Relaxed structures: P-3m1 La2O3(0001) on P63/mmc CaIn2P2(0001)

1 cell of La2O3(0001) on 1 of CaIn2P2(0001), with [1-210] along [11-20]; the film is strained by +2.8% and +2.8% in the plane and −3.7% along its normal. The learned potential PET-MAD placed the film on the substrate, for up to three pairs of terminations. DFT then relaxed up to 6 Å on each side of the interface, with the rest of the substrate held and the rest of the film rigid, and the same atoms of each slab alone.

The interface (3 Ca, 6 In, 6 La, 9 O and 6 P atoms), relaxed in r2SCAN+rVV10:
30
Lattice="4.0356 0 0 -2.0178 3.4949 0 0 0 56" pbc="T T F"
In 2.017 1.164 7.314
P 0.001 2.332 8.571
Ca 0.002 0.003 10.299
P 2.018 1.165 12.116
In 0 2.33 13.293
In 0 2.33 16.072
P 2.018 1.165 17.249
Ca 0 0 19.038
P 0 2.33 20.827
In 2.018 1.165 22.004
In 2.018 1.165 24.783
P 0 2.33 25.96
Ca 2.016 3.483 27.735
P 2.03 1.16 29.535
In 0.043 2.335 30.721
O 1.133 2.51 33.324
La 3.141 1.352 33.862
O 1.12 0.17 35.3
La 1.115 2.506 36.713
O 3.136 1.34 37.325
O 1.117 2.504 39.11
La 3.135 1.34 39.722
O 1.117 0.173 41.149
La 1.117 2.504 42.577
O 3.135 1.339 43.19
O 1.118 2.507 44.95
La 3.136 1.336 45.578
O 1.113 0.181 46.992
La 1.124 2.497 48.471
O 3.139 1.336 49.027

The strained slab of P-3m1 La2O3(0001) alone (6 La and 9 O atoms), relaxed in r2SCAN+rVV10:
15
Lattice="4.0356 0 0 -2.0178 3.4949 0 0 0 28.8" pbc="T T F"
O 0.03 2.323 6.581
La 2.048 1.158 7.118
O -1.988 3.488 8.557
La 0.029 2.323 9.965
O 2.047 1.159 10.575
O 0.029 2.324 12.362
La 2.047 1.159 12.974
O -1.989 3.488 14.402
La 0.029 2.324 15.829
O 2.047 1.159 16.442
O 0.029 2.327 18.202
La 2.048 1.156 18.83
O 0.024 0 20.244
La 0.036 2.317 21.723
O 2.051 1.156 22.279
